Relaxed crystal structures

K4Sn3Se8 (Ccce), relaxed in r2SCAN:
{"group": "Ccce", "origin": 2, "cell": {"a": 8.306, "b": 28.01, "c": 8.274}, "sites": [["K", "8f", 0, 0.517, 0.25], ["K", "8f", 0, 0.6448, 0.25], ["Sn", "4a", 0, 0.25, 0.25], ["Sn", "8f", 0, 0.1237, 0.25], ["Se", "16i", 0.1622, 0.1892, 0.088], ["Se", "16i", 0.1802, 0.0767, 0.4308]]}

K2Ag2SnSe4 (P2/c), relaxed in r2SCAN:
{"group": "P2/c", "cell": {"a": 7.654, "b": 5.865, "c": 12.402, "beta": 113.68}, "sites": [["K", "2a", 0, 0, 0], ["K", "2e", 0, 0.477, 0.25], ["Ag", "4g", 0.5006, 0.2495, 0.03], ["Sn", "2f", 0.5, 0.75, 0.25], ["Se", "4g", 0.2667, 0.0308, 0.8105], ["Se", "4g", 0.2674, 0.4726, 0.5748]]}

Ag2Al2Sn2Se7 (P1), no spin, relaxed in r2SCAN:
{"group": "P1", "cell": {"a": 6.102, "b": 5.908, "c": 10.24, "alpha": 87.64, "beta": 90.78, "gamma": 90.3}, "sites": [["Ag", "1a", 0, 0, 0], ["Ag", "1a", 0.5128, 0.6025, 0.5251], ["Al", "1a", -0.0346, 0.4986, 0.2555], ["Al", "1a", 0.4718, 0.0349, 0.7312], ["Sn", "1a", 0.0025, 0.1126, 0.4475], ["Sn", "1a", 0.4845, 0.5134, -0.0051], ["Se", "1a", 0.7617, 0.7884, 0.3455], ["Se", "1a", 0.1989, 0.8273, 0.615], ["Se", "1a", 0.7336, 0.2684, 0.6216], ["Se", "1a", 0.7137, 0.7777, 0.8503], ["Se", "1a", 0.2365, 0.2814, 0.8491], ["Se", "1a", 0.7264, 0.2533, 0.1407], ["Se", "1a", 0.2461, 0.7242, 0.1557]]}

K3AgSn3Se8 (P4/nbm), relaxed in r2SCAN:
{"group": "P4/nbm", "origin": 2, "cell": {"a": 8.211, "c": 13.557}, "sites": [["K", "2a", 0.25, 0.25, 0], ["K", "4g", 0.25, 0.25, 0.2732], ["Ag", "2c", 0.75, 0.25, 0], ["Sn", "2d", 0.75, 0.25, 0.5], ["Sn", "4h", 0.75, 0.25, 0.2403], ["Se", "8m", 0.0715, 0.9285, 0.1377], ["Se", "8m", 0.0857, 0.9143, 0.6252]]}

K2SnSe3 (P21/c), relaxed in r2SCAN:
{"group": "P2_1/c", "cell": {"a": 7.796, "b": 17.899, "c": 6.623, "beta": 113.06}, "sites": [["K", "4e", 0.0517, 0.1694, 0.0148], ["K", "4e", 0.2778, 0.5318, 0.1605], ["Sn", "4e", 0.4536, 0.1711, 0.6483], ["Se", "4e", 0.1154, 0.1446, 0.5443], ["Se", "4e", 0.3279, 0.5668, 0.6771], ["Se", "4e", 0.467, 0.6957, 0.1939]]}
